Relaxed point defects in Rb2MgH4 (Pnma)

Each is one defect in a periodic cell, named by the atoms that it adds and removes. Nearby atoms may have rearranged, and its site needn't be the most stable one. Unless it was free, the lattice is the bulk crystal's, which may come from another functional.

One Mg vacancy (H32Mg7Rb16, charge -2), relaxed in r2SCAN:
55
Lattice="8.1366 -6.3188 0 8.1366 6.3188 0 0 0 11.1362" pbc="T T T"
H 13.728 1.578 0.814
H 8.128 -1.525 0.882
Mg 9.966 -1.55 0.903
H 8.127 4.679 0.881
Mg 9.965 4.708 0.903
Rb 13.408 -1.632 1.038
Rb 5.271 -1.524 1.038
H 5.722 1.578 1.013
H 10.634 0.011 1.621
H 10.635 3.146 1.618
H 10.642 -2.928 1.894
H 2.503 -0.236 1.9
Rb 8.246 -4.738 2.027
Rb 8.234 1.58 2.264
Rb 12.33 1.58 3.351
H 6.541 -3.005 3.688
H 14.676 -0.156 3.678
Rb 3.96 1.581 3.758
H 6.533 -0.046 3.855
H 6.538 3.205 3.863
H 9.379 -4.738 4.457
H 4.091 -1.631 4.659
Mg 5.918 -1.578 4.66
Mg 14.055 -1.578 4.658
H 12.229 -1.525 4.655
Rb 9.453 -1.886 4.787
H 9.751 1.574 4.765
Rb 9.451 5.048 4.789
H 6.66 -1.564 6.348
H 6.658 4.74 6.348
Rb 7.135 1.581 6.403
Mg 10.556 1.581 6.44
H 12.386 1.588 6.353
Rb 7.439 -4.738 6.502
H 4.465 1.585 6.714
H 9.867 3.021 7.343
H 9.522 -2.937 7.372
H 1.387 -0.218 7.375
H 9.874 0.144 7.351
Rb 12.131 -1.706 7.723
Rb 3.993 -1.454 7.723
Rb 7.981 -1.429 8.983
Rb 7.98 4.592 8.983
Rb 2.642 1.582 9.094
H 5.528 -3.209 9.479
H 13.664 0.056 9.473
H 5.475 0.032 9.654
H 5.477 3.133 9.657
H 8.064 -4.737 10.133
H 7.989 1.581 10.09
Rb 10.902 1.579 10.134
Mg 6.236 -4.737 10.21
H 2.504 -1.616 10.322
H 10.639 -1.538 10.321
Mg 6.144 1.582 10.353

One Mg vacancy (H32Mg7Rb16, charge -1, atomic moments summing to 0.3 μB), loosely relaxed in r2SCAN:
55
Lattice="8.1366 -6.3188 0 8.1366 6.3188 0 0 0 11.1362" pbc="T T T"
H 13.755 1.563 0.824
Mg 9.911 -1.63 0.885
H 8.074 -1.544 0.862
H 8.084 4.694 0.862
Mg 9.919 4.778 0.927
Rb 13.373 -1.663 0.999
Rb 5.217 -1.481 0.999
H 5.694 1.568 0.973
H 10.624 -0.043 1.532
H 10.647 3.184 1.517
Rb 8.217 -4.736 2.085
H 10.491 -2.92 2.061
H 2.356 -0.241 2.098
Rb 8.231 1.611 2.203
Rb 12.352 1.605 3.313
H 6.697 -3.093 3.835
Rb 4.024 1.588 3.811
H 6.69 -0.095 3.92
H 14.82 -0.079 3.873
H 6.612 3.235 3.865
Rb 9.452 -1.48 4.515
H 4.176 -1.66 4.584
H 12.268 -1.503 4.573
Mg 6.007 -1.625 4.689
Mg 14.093 -1.571 4.672
H 9.764 1.608 4.752
Rb 9.455 4.828 4.778
H 9.618 -3.971 5.65
H 12.363 1.53 6.336
H 9.605 -3.543 6.376
H 6.665 -1.613 6.416
Mg 10.543 1.528 6.443
H 6.616 4.696 6.393
Rb 7.123 -4.847 6.536
Rb 7.09 1.58 6.514
H 4.392 1.666 6.722
H 1.352 -0.142 7.236
H 9.858 0.02 7.261
H 9.877 2.955 7.391
Rb 12.178 -1.741 7.709
Rb 3.972 -1.432 7.677
Rb 7.953 -1.515 8.977
Rb 8.004 4.658 8.97
Rb 2.66 1.515 9.144
H 13.634 0.094 9.424
H 5.455 -3.195 9.48
H 5.498 0.046 9.581
H 5.554 3.141 9.612
H 8.029 -4.657 10.043
H 8.019 1.52 10.073
Rb 10.88 1.601 10.123
Mg 6.202 -4.713 10.205
H 10.601 -1.838 10.315
Mg 6.177 1.578 10.319
H 2.488 -1.33 10.364

One interstitial H atom (H33Mg8Rb16, charge +1), loosely relaxed in r2SCAN:
57
Lattice="8.1366 -6.3188 0 8.1366 6.3188 0 0 0 11.1362" pbc="T T T"
Mg 9.323 -0.853 0.598
H 8.091 -2.16 0.729
H 13.709 1.576 0.772
H 5.677 1.731 0.845
H 10.845 -2.834 0.921
Rb 13.528 -1.502 0.949
Mg 1.879 -1.45 0.853
H 8.194 4.69 0.904
Rb 5.343 -1.696 0.967
H 10.894 -3.377 1.449
H 2.476 0.143 1.576
H 10.752 3.394 1.689
H 10.101 -0.165 2.081
Rb 8.144 -4.692 2.157
Rb 8.2 1.989 2.438
Rb 12.19 1.53 3.335
Rb 4.284 1.445 3.413
H 6.678 -0.153 3.717
H 14.662 -0.145 3.684
H 6.425 -3.136 3.814
H 6.45 3.206 4.044
H 9.791 -4.594 4.641
Mg 5.912 -1.573 4.618
H 12.144 -1.49 4.643
Mg 13.974 -1.527 4.689
Rb 9.348 -1.427 4.67
H 4.091 -1.348 4.658
Rb 9.395 4.866 4.68
H 9.637 1.824 4.842
H 6.651 -1.577 6.314
Rb 6.887 -4.701 6.43
Mg 2.306 1.675 6.378
H 6.579 4.949 6.378
H 12.219 1.573 6.453
Mg 10.395 1.669 6.512
H 4.125 1.645 6.603
Rb 6.92 1.643 6.568
H 1.624 0.159 7.163
H 9.787 -3.195 7.273
H 9.669 0.167 7.309
H 9.838 3.121 7.489
Rb 4.077 -1.508 7.724
Rb 12.122 -1.49 7.77
Rb 8.032 -1.776 8.792
Rb 8.124 4.937 8.853
H 5.622 -3.357 9.297
H 6.471 2.764 9.297
H 13.703 -0.037 9.515
H 5.735 -0.086 9.586
Rb 2.828 1.47 9.894
Rb 11.004 1.807 10.029
H 8.121 -4.913 10.077
Mg 6.293 -4.811 10.196
H 2.571 -1.482 10.269
Mg 6.549 1.327 10.407
H 10.623 -1.323 10.495
H 8.313 0.65 10.902

One interstitial H atom (H33Mg8Rb16, charge -1), relaxed in r2SCAN:
57
Lattice="8.1366 -6.3188 0 8.1366 6.3188 0 0 0 11.1362" pbc="T T T"
H 7.91 0.253 0.059
H 8.037 -2.466 0.731
H 13.623 1.516 0.811
H 5.565 1.622 0.845
H 8.082 4.391 0.828
Rb 13.28 -1.661 0.87
Mg 9.62 -1.563 0.9
Rb 5.5 -1.458 0.868
Mg 9.906 4.671 0.922
H 10.626 -2.988 1.731
H 2.266 -0.124 1.815
H 10.569 3.209 1.812
H 10.123 -0.192 2.037
Rb 8.114 -4.766 2.251
Rb 8.061 1.758 2.4
Rb 12.177 1.523 3.331
Rb 4.046 1.527 3.365
H 6.524 -0.149 3.731
H 6.394 -3.103 3.938
H 14.701 -0.066 3.926
H 6.279 3.283 3.903
Rb 9.339 -1.498 4.644
Mg 5.805 -1.537 4.693
Mg 13.911 -1.503 4.749
Rb 9.335 4.817 4.694
H 9.575 -4.681 4.794
H 3.991 -1.315 4.754
H 12.107 -1.246 4.82
H 9.557 1.616 4.817
H 12.207 1.929 6.303
H 6.583 -1.455 6.372
H 4.01 1.862 6.393
H 6.541 4.767 6.432
Mg 2.197 1.666 6.489
Mg 10.392 1.721 6.465
Rb 6.818 -4.684 6.589
Rb 6.798 1.673 6.64
H 9.734 3.26 7.204
H 9.594 -3.198 7.334
H 1.631 0.122 7.295
H 9.904 0.207 7.38
Rb 3.992 -1.586 7.842
Rb 12.067 -1.62 7.868
Rb 8.036 -1.421 8.89
Rb 7.995 4.78 8.927
H 7.915 1.983 9.199
H 5.884 -3.245 9.347
H 13.635 0.143 9.327
H 5.552 0.117 9.414
H 5.429 3.04 9.636
Rb 10.482 1.531 10.237
H 8.073 -5.224 10.341
Mg 6.281 -4.789 10.268
Mg 6.472 1.498 10.281
H 2.554 -1.617 10.384
H 10.554 -1.425 10.423
Rb 2.833 1.638 10.363

One interstitial Rb atom (H32Mg8Rb17, charge +1), relaxed in r2SCAN:
57
Lattice="8.1366 -6.3188 0 8.1366 6.3188 0 0 0 11.1362" pbc="T T T"
H 8.454 -2.499 0.405
Rb 4.814 -2.188 0.474
H 13.632 1.411 0.688
Mg 10.138 -1.837 0.777
Mg 9.851 4.822 0.76
Rb 13.523 -1.586 0.893
H 5.825 1.808 0.938
H 8.068 4.629 0.89
H 11.076 -3.18 1.519
H 10.593 3.281 1.522
Rb 7.238 -0.524 1.631
H 2.448 -0.068 1.622
H 10.012 -0.354 1.902
Rb 8.208 -4.75 2.179
Rb 8.249 2.325 2.493
H 6.274 -2.621 3.322
Rb 12.191 1.57 3.295
Rb 4.119 1.555 3.365
H 14.692 0.068 3.815
H 6.247 3.407 3.882
H 6.688 0.13 4.177
Mg 5.815 -1.44 4.699
Mg 13.939 -1.352 4.698
H 9.658 -4.587 4.776
Rb 9.408 -1.448 4.834
H 4.025 -1.141 4.795
H 9.643 1.732 4.78
Rb 9.395 4.97 4.818
H 12.142 -1.078 4.851
H 6.634 -1.811 6.306
H 12.246 2.063 6.287
H 6.668 4.876 6.334
Mg 10.459 1.726 6.432
Mg 2.255 1.683 6.485
H 4.079 1.813 6.536
Rb 6.888 1.829 6.473
Rb 6.834 -4.721 6.642
H 1.656 0.141 7.278
H 9.942 0.195 7.325
H 9.687 3.13 7.335
H 9.687 -3.212 7.398
Rb 12.192 -1.69 7.792
Rb 4.037 -1.552 7.762
Rb 8.094 -1.508 8.841
Rb 8.065 4.786 8.845
H 13.754 0.013 9.235
H 5.901 2.905 9.24
H 5.896 -3.39 9.306
H 5.517 -0.068 9.829
Rb 10.837 1.462 10.018
Rb 2.737 1.538 10.089
Mg 6.381 -4.947 10.182
H 2.449 -1.579 10.205
H 8.153 -5.343 10.338
H 10.915 -1.414 10.314
Mg 6.342 1.517 10.325
H 8.125 1.076 10.472

One interstitial Mg atom (H32Mg9Rb16, charge +2), relaxed in r2SCAN:
57
Lattice="8.1366 -6.3188 0 8.1366 6.3188 0 0 0 11.1362" pbc="T T T"
Rb 5.342 -1.747 0.731
Rb 13.637 -1.525 0.669
H 13.794 1.489 0.74
H 5.628 1.394 0.84
H 8.122 4.236 0.804
Mg 9.908 4.563 0.844
Mg 10.005 -1.69 0.988
H 8.217 -1.629 1.07
H 10.734 3.054 1.526
H 10.883 -3.221 1.695
H 2.162 -0.292 1.876
Rb 8.24 1.417 2.177
Rb 8.193 -4.703 2.302
H 10.72 -0.814 2.53
Rb 4.208 0.828 3.22
H 5.156 3.527 3.283
Mg 11.444 -2.381 3.396
Rb 12.319 1.632 3.382
H 14.657 -0.194 3.756
H 6.639 -0.167 4.011
H 6.707 -3.207 4.067
H 10.388 -3.588 4.371
Rb 9.411 4.591 4.507
H 4.115 -1.753 4.557
Mg 13.856 -1.547 4.626
Mg 5.93 -1.712 4.753
H 9.621 1.673 4.809
H 12.005 -1.276 4.894
Rb 9.05 -1.149 5.159
Mg 10.504 -4.393 6.142
H 6.598 4.216 6.099
H 1.299 0.446 6.201
H 4.122 1.501 6.288
H 6.562 -1.6 6.494
H 12.244 1.505 6.457
Mg 10.434 1.708 6.488
Rb 6.851 -4.647 6.667
Rb 6.822 1.451 6.803
H 9.855 -3.092 7.248
H 9.916 3.264 7.279
H 9.725 0.306 7.467
Rb 4.018 -1.43 7.721
Rb 12.202 -1.452 7.874
Rb 8.128 4.639 8.798
Rb 8.152 -1.541 9.037
H 14.138 0.124 9.226
H 5.713 -3.24 9.376
H 5.661 0.076 9.39
H 5.734 3.024 9.44
Rb 11.014 1.714 9.957
Mg 6.46 -4.709 10.205
H 8.287 -4.49 10.339
H 2.533 -1.467 10.303
H 8.201 1.367 10.251
Rb 2.938 1.501 10.25
Mg 6.378 1.511 10.294
H 10.862 -1.283 10.582

One interstitial Mg atom (H32Mg9Rb16, charge +1, atomic moments summing to 0.3 μB), relaxed in r2SCAN:
57
Lattice="8.1366 -6.3188 0 8.1366 6.3188 0 0 0 11.1362" pbc="T T T"
H 8.193 4.339 0.647
Rb 13.715 -1.484 0.676
Rb 5.328 -1.681 0.806
H 8.098 -1.707 0.842
H 5.613 1.403 0.794
H 13.831 1.571 0.784
Mg 9.972 4.586 0.834
Mg 9.875 -1.658 0.987
H 10.74 3.04 1.509
H 10.636 -3.219 1.7
H 2.267 -0.295 1.898
Rb 8.2 -4.775 2.306
Rb 8.186 1.529 2.27
H 10.456 -0.814 2.597
H 4.946 3.572 2.997
Rb 4.345 0.886 3.301
Mg 11.354 -2.362 3.368
Rb 12.319 1.501 3.385
H 14.624 -0.389 3.552
H 6.681 -0.489 3.728
H 6.672 -3.424 4.168
H 10.376 -3.627 4.414
Mg 5.862 4.478 4.516
H 4.117 -1.843 4.554
Rb 9.405 4.624 4.556
Mg 5.935 -1.854 4.715
H 9.764 1.632 4.813
H 12.073 -1.379 4.874
Rb 9.051 -1.141 5.22
Mg 10.539 -4.407 6.189
H 1.32 0.446 6.316
H 4.131 1.39 6.347
H 6.523 4.783 6.28
H 6.565 -1.563 6.439
Mg 10.415 1.762 6.532
Rb 6.794 -4.883 6.626
H 12.217 1.691 6.708
Rb 6.848 1.633 6.814
H 9.963 -3.082 7.31
H 9.784 3.298 7.286
H 9.711 0.339 7.486
Rb 4.052 -1.464 7.718
Rb 12.251 -1.392 7.813
Rb 8.156 4.868 8.813
Rb 8.151 -1.547 8.988
H 5.714 0.115 9.335
H 13.984 0.182 9.304
H 5.754 -3.167 9.432
H 5.855 3.046 9.412
Rb 11.027 1.711 9.957
Mg 6.444 -4.671 10.226
H 8.289 -4.689 10.24
H 2.637 -1.425 10.31
H 8.256 1.296 10.344
Mg 6.445 1.514 10.286
Rb 2.989 1.571 10.289
H 10.855 -1.232 10.649

Mg in place of one H atom (H31Mg9Rb16, charge +1), relaxed in r2SCAN:
56
Lattice="8.1366 -6.3188 0 8.1366 6.3188 0 0 0 11.1362" pbc="T T T"
H 5.5 1.619 0.653
H 8.074 4.446 0.734
H 8.075 -1.297 0.752
Mg 9.897 -1.527 0.863
H 13.709 1.586 0.874
Mg 9.893 4.682 0.858
Rb 5.281 -1.648 1.077
Rb 13.426 -1.498 1.105
H 10.674 3.216 1.643
H 10.679 -0.061 1.651
H 10.406 -3.03 1.799
H 2.268 -0.132 1.795
Rb 8.258 1.58 2.127
Rb 8.136 -4.727 2.346
Rb 4.098 1.59 3.295
Rb 12.324 1.603 3.37
H 6.518 -0.09 3.701
H 6.532 3.27 3.699
H 14.722 -0.096 3.986
H 6.627 -3.039 4.059
Rb 9.425 -1.67 4.563
H 4.046 -1.612 4.566
H 12.181 -1.582 4.584
H 9.803 1.559 4.631
Rb 9.424 4.833 4.563
Mg 13.999 -1.638 4.691
Mg 5.86 -1.492 4.712
H 9.847 -4.745 4.762
Rb 7.343 1.617 5.945
H 6.439 -1.191 6.444
Mg 10.463 1.566 6.364
H 6.498 4.468 6.41
Rb 6.871 -4.758 6.525
H 12.265 1.574 6.538
Mg 2.154 1.571 6.557
H 9.689 0.088 7.119
H 9.682 3.053 7.102
H 9.462 -3.222 7.17
H 1.3 0.057 7.158
Rb 3.907 -1.873 7.774
Rb 12.061 -1.347 7.772
Mg 4.783 1.514 7.859
Rb 8.062 4.687 8.849
Rb 8.055 -1.532 8.85
H 5.657 2.821 9.022
H 5.594 0.271 9.126
H 5.674 -3.234 9.486
H 13.809 0.055 9.499
Mg 6.433 1.576 10.233
H 8.214 1.556 10.163
Mg 6.33 -4.744 10.315
H 10.698 -1.666 10.325
H 2.562 -1.497 10.322
Rb 11.02 1.568 10.308
H 8.131 -4.741 10.435
Rb 2.63 1.582 10.533

Mg in place of one H atom (H31Mg9Rb16, charge +3), relaxed in r2SCAN:
56
Lattice="8.1366 -6.3188 0 8.1366 6.3188 0 0 0 11.1362" pbc="T T T"
H 5.646 1.701 0.772
Mg 9.983 4.842 0.819
Rb 13.516 -1.559 0.921
H 8.255 -1.783 1.002
Mg 10.078 -1.572 1.033
Rb 5.36 -1.517 0.988
H 8.166 5.032 0.967
H 13.977 1.604 1.177
H 10.559 3.279 1.594
H 2.639 -0.077 1.74
Rb 8.554 -4.631 1.877
H 10.597 -0.034 1.852
H 10.859 -2.98 1.98
Rb 8.223 1.578 2.195
Rb 12.17 1.676 3.248
Rb 4.483 1.331 3.282
H 14.401 -0.321 3.549
H 6.922 -0.536 3.842
H 4.389 -1.96 4.117
H 6.884 3.167 4.327
Rb 9.758 4.448 4.284
H 6.73 -3.765 4.514
Rb 9.632 -1.242 4.575
Mg 7.169 -5.532 4.723
Mg 6.071 -1.885 4.749
H 9.038 -5.361 4.846
Mg 14.009 -1.752 4.793
H 9.759 1.585 4.768
H 12.305 -2.236 5.22
Mg 10.303 -4.628 6.069
H 14.895 -0.498 6.058
H 3.617 0.698 6.097
H 6.481 -1.645 6.515
H 12.22 1.617 6.543
Mg 10.373 1.725 6.51
Rb 6.883 1.292 6.641
H 9.587 -3.399 7.112
H 9.719 3.343 7.129
H 9.668 0.25 7.379
Rb 6.647 -4.251 7.518
Rb 4.009 -1.582 7.941
Rb 12.073 -1.308 7.979
Rb 7.997 4.733 9
Rb 8.16 -1.467 9.147
H 5.638 3.043 9.209
H 5.725 0.108 9.401
H 13.748 0.179 9.641
H 5.495 -3.217 9.794
H 8.089 -4.615 10.087
H 2.446 -1.352 10.221
Mg 6.35 1.639 10.199
H 8.169 1.713 10.217
Rb 10.923 1.632 10.282
Rb 2.967 1.675 10.313
H 10.769 -1.599 10.456
Mg 6.291 -4.702 10.565

Mg in place of one H atom (H31Mg9Rb16, charge -3, atomic moments summing to 0.6 μB), relaxed in r2SCAN:
56
Lattice="8.1366 -6.3188 0 8.1366 6.3188 0 0 0 11.1362" pbc="T T T"
Mg 9.902 -1.515 0.844
H 13.733 1.668 0.813
H 5.531 1.588 0.876
Mg 9.915 4.691 0.861
H 8.104 -1.587 1.042
H 8.119 4.728 1.08
Rb 13.491 -1.608 1.252
Rb 5.344 -1.544 1.266
H 10.602 0.048 1.503
H 10.631 3.129 1.504
H 10.617 -2.975 1.715
H 2.495 -0.174 1.745
Rb 8.125 1.595 2.007
Rb 8.205 -4.737 2.236
Rb 12.376 1.566 3.22
Rb 4.086 1.615 3.416
H 6.539 -0.182 3.673
H 6.591 3.328 3.712
H 6.574 -3.02 3.768
H 14.706 -0.146 3.768
H 12.197 -1.285 4.101
H 4.039 -1.983 4.224
H 10.038 1.658 4.616
Rb 9.46 -1.829 4.703
Mg 13.916 -1.637 4.715
Mg 5.769 -1.536 4.705
Rb 9.447 4.951 4.702
H 9.53 -4.741 4.781
Rb 7.553 1.525 5.655
Rb 6.875 -4.73 6.311
H 6.624 -1.824 6.295
H 6.607 5.027 6.315
Mg 10.647 1.565 6.356
H 12.403 1.424 6.584
Mg 2.053 1.575 6.639
H 9.837 0.064 7.055
H 9.137 -3.27 7.179
H 1.019 0.081 7.163
Mg 4.832 1.622 7.17
H 9.939 3.035 7.202
Rb 4.075 -1.594 8.018
Rb 12.204 -1.495 8.021
Rb 7.86 -1.301 8.794
Rb 7.857 4.467 8.816
H 5.754 -3.308 9.363
H 13.846 0.082 9.538
Mg 6.122 1.583 10.027
H 5.517 -0.25 10.076
Rb 10.964 1.604 10.137
H 5.488 3.403 10.064
H 2.296 -1.636 10.238
H 10.419 -1.489 10.22
Mg 6.405 -4.734 10.282
H 8.026 1.6 10.31
H 8.201 -4.769 10.524
Rb 2.83 1.598 10.465

Mg in place of one H atom (H31Mg9Rb16, charge +2, atomic moments summing to 0.2 μB), relaxed in r2SCAN:
56
Lattice="8.1366 -6.3188 0 8.1366 6.3188 0 0 0 11.1362" pbc="T T T"
H 5.409 1.917 0.493
H 8.049 4.379 0.677
Rb 5.18 -1.621 0.807
H 13.682 1.73 0.786
Mg 9.846 4.706 0.784
H 8.006 -1.471 0.868
Mg 9.851 -1.531 0.878
Rb 13.441 -1.404 1.124
H 2.264 -0.094 1.689
H 10.55 -0.046 1.722
H 10.594 3.296 1.712
H 10.4 -3.007 1.817
Rb 8.124 1.634 2.055
Rb 8.12 -4.646 2.339
Rb 4.084 1.727 3.175
Rb 12.253 1.795 3.358
H 6.581 3.5 3.608
H 6.411 0.122 3.838
H 14.455 0.122 3.76
Rb 9.486 4.676 4.303
Rb 9.474 -1.431 4.364
Mg 13.994 -1.432 4.601
H 9.732 1.595 4.603
H 12.195 -1.723 4.714
H 6.899 -2.666 4.826
H 4.065 -1.707 4.798
Mg 5.802 -1.202 4.933
H 1.529 1.14 4.988
Rb 7.245 2.044 5.926
Mg 10.358 1.451 6.343
H 6.712 4.891 6.258
H 12.174 1.413 6.528
Mg 2.409 1.673 6.469
Rb 6.855 -4.827 6.568
H 5.909 -0.406 6.715
H 9.582 -0.06 6.987
H 9.654 2.97 7.135
H 9.699 -3.401 7.454
Rb 12.106 -1.469 7.743
H 2.984 0.37 7.747
Mg 4.846 0.779 7.716
Rb 3.944 -2.316 7.854
H 5.622 2.369 8.516
Rb 8.081 -1.486 8.798
Rb 8.074 4.668 8.87
H 5.995 -3.396 9.245
H 5.348 -0.01 9.41
H 13.717 -0.054 9.539
H 8.067 1.382 10.061
Mg 6.286 1.513 10.101
Mg 6.368 -4.87 10.272
H 2.543 -1.691 10.266
H 10.602 -1.587 10.322
H 8.14 -5.218 10.443
Rb 10.924 1.478 10.374
Rb 2.614 1.674 10.384

Mg in place of one H atom (H31Mg9Rb16, charge -2, atomic moments summing to 0.3 μB), relaxed in r2SCAN:
56
Lattice="8.1366 -6.3188 0 8.1366 6.3188 0 0 0 11.1362" pbc="T T T"
H 13.693 1.653 0.788
Mg 9.882 -1.524 0.859
H 5.56 1.591 0.907
Mg 9.89 4.698 0.868
H 8.075 -1.61 1.009
H 8.085 4.765 1.043
Rb 13.447 -1.604 1.186
Rb 5.304 -1.536 1.199
H 10.575 -0.001 1.613
H 10.597 3.169 1.595
H 10.577 -2.99 1.738
H 2.455 -0.161 1.754
Rb 8.15 1.595 2.055
Rb 8.18 -4.747 2.206
Rb 12.366 1.573 3.246
Rb 4.098 1.61 3.349
H 6.574 -0.199 3.662
H 6.649 3.35 3.713
H 6.634 -3.1 3.907
H 14.728 -0.074 3.861
H 12.218 -1.462 4.209
H 4.07 -1.791 4.266
Rb 9.462 -1.8 4.582
Mg 5.844 -1.587 4.642
H 10.033 1.707 4.61
Rb 9.449 4.906 4.58
H 9.594 -4.748 4.74
Mg 13.988 -1.592 4.66
Rb 7.596 1.513 5.655
Mg 10.677 1.562 6.339
H 6.45 -1.491 6.359
H 12.45 1.425 6.353
H 6.472 4.78 6.374
Rb 6.919 -4.75 6.465
Mg 2.123 1.56 6.58
H 9.881 0.052 7.032
H 9.284 -3.216 7.1
H 1.145 0.017 7.084
H 9.986 3.005 7.24
Mg 4.916 1.623 7.401
Rb 12.121 -1.579 7.956
Rb 3.994 -1.531 7.988
Rb 7.882 -1.294 8.833
Rb 7.876 4.462 8.847
H 5.7 -3.296 9.314
H 13.77 0.098 9.448
H 5.467 -0.221 10.042
H 5.426 3.369 10.02
Mg 6.136 1.582 10.123
Mg 6.341 -4.735 10.24
Rb 10.933 1.603 10.187
H 2.328 -1.656 10.266
H 10.46 -1.466 10.255
H 8.144 -4.777 10.43
H 8.028 1.606 10.37
Rb 2.789 1.588 10.515

One Rb vacancy (H64Mg16Rb31, charge -1), relaxed in r2SCAN:
111
Lattice="-8.1366 0 11.1362 -8.1366 0 -11.1362 -8.1366 -12.6375 0" pbc="T T T"
H -10.689 -4.743 -10.354
H -13.774 -9.403 -9.464
Rb -16.198 -11.057 -8.984
Rb -12.133 -4.745 -7.79
H -9.713 -6.396 -7.311
H -9.714 -3.089 -7.289
H -9.724 -0.089 -7.311
Rb -15.014 -7.909 -6.552
Rb -6.878 -1.567 -6.551
H -14.717 -11.056 -6.518
H -12.204 -7.912 -6.499
Mg -10.375 -7.901 -6.482
Mg -10.381 -1.586 -6.472
H -12.204 -1.62 -6.423
Mg -14.064 -11.056 -4.769
H -12.225 -11.052 -4.761
H -17.785 -7.891 -4.769
H -9.65 -7.909 -4.779
H -9.648 -1.583 -4.767
Rb -17.51 -11.057 -4.67
Mg -14.007 -4.778 -4.689
H -12.178 -4.751 -4.699
Rb -9.375 -4.734 -4.621
H -14.792 -12.595 -4.095
H -14.796 -9.519 -4.095
H -14.688 -6.264 -3.85
H -14.672 -3.271 -3.87
H -6.552 -3.212 -3.851
Rb -12.274 -1.596 -3.407
Rb -12.305 -8.069 -3.313
Rb -4.168 -1.41 -3.313
Rb -8.171 -7.878 -2.251
Rb -16.275 -8.021 -2.198
Rb -8.138 -1.454 -2.198
H -10.43 -12.585 -1.824
H -18.852 -9.554 -1.75
H -10.429 -9.53 -1.821
H -10.612 -6.223 -1.767
H -18.857 -12.562 -1.749
H -18.737 -6.261 -1.735
H -10.6 -3.217 -1.734
H -16.34 -11.065 -1.058
Rb -21.593 -11.057 -1.004
Mg -18.153 -11.059 -0.956
Rb -13.448 -4.752 -0.962
Rb -5.311 -4.727 -0.963
Mg -9.938 -11.059 -0.946
H -8.082 -11.06 -0.875
H -8.116 -4.759 -0.905
Mg -18.081 -4.748 -0.919
H -16.253 -4.721 -0.904
Mg -9.944 -4.73 -0.919
H -13.723 -1.583 -0.851
H -13.671 -7.704 -0.755
H -5.535 -1.773 -0.755
H -18.834 -11.058 0.771
H -10.574 -11.06 0.791
Rb -10.971 -7.975 0.837
H -10.689 -4.737 0.783
Rb -2.837 -1.503 0.838
Rb -19.085 -7.915 0.919
H -16.278 -7.92 0.857
H -8.143 -7.888 0.872
Mg -6.314 -7.906 0.853
Mg -14.443 -7.84 0.914
H -16.281 -1.591 0.873
Mg -14.451 -1.572 0.853
Rb -10.95 -1.564 0.919
H -8.143 -1.574 0.858
Mg -6.307 -1.641 0.915
H -5.637 -6.422 1.7
H -13.775 -3.056 1.7
H -13.775 -0.076 1.673
H -13.88 -6.302 1.767
H -5.736 -3.178 1.764
H -13.789 -9.201 1.948
Rb -16.098 -11.057 2.033
H -5.66 -0.279 1.951
Rb -8.083 -4.784 2.18
Rb -16.22 -4.691 2.182
Rb -20.246 -11.059 3.323
Rb -12.133 -11.06 3.256
Rb -12.134 -4.736 3.346
H -17.832 -9.39 3.802
H -9.728 -9.387 3.823
H -9.71 -6.386 3.846
H -9.714 -3.081 3.826
H -9.695 -0.087 3.802
Rb -14.994 -7.897 4.527
Rb -6.858 -1.579 4.529
H -12.203 -1.563 4.637
H -14.733 -11.057 4.676
Mg -10.381 -7.888 4.663
H -12.204 -7.845 4.712
H -6.605 -4.782 4.742
H -14.743 -4.694 4.742
Mg -10.375 -1.576 4.655
Mg -14.009 -11.057 6.375
H -12.18 -11.056 6.386
Mg -14.007 -4.699 6.448
H -12.179 -4.723 6.438
H -9.65 -1.567 6.358
Rb -17.508 -11.056 6.478
Rb -9.375 -4.741 6.514
H -14.684 -12.554 7.209
H -14.683 -9.56 7.209
H -14.672 -6.207 7.265
Rb -12.273 -7.882 7.729
Rb -8.171 -1.599 8.886
H -10.611 -3.255 9.37
H -13.722 -7.895 10.285
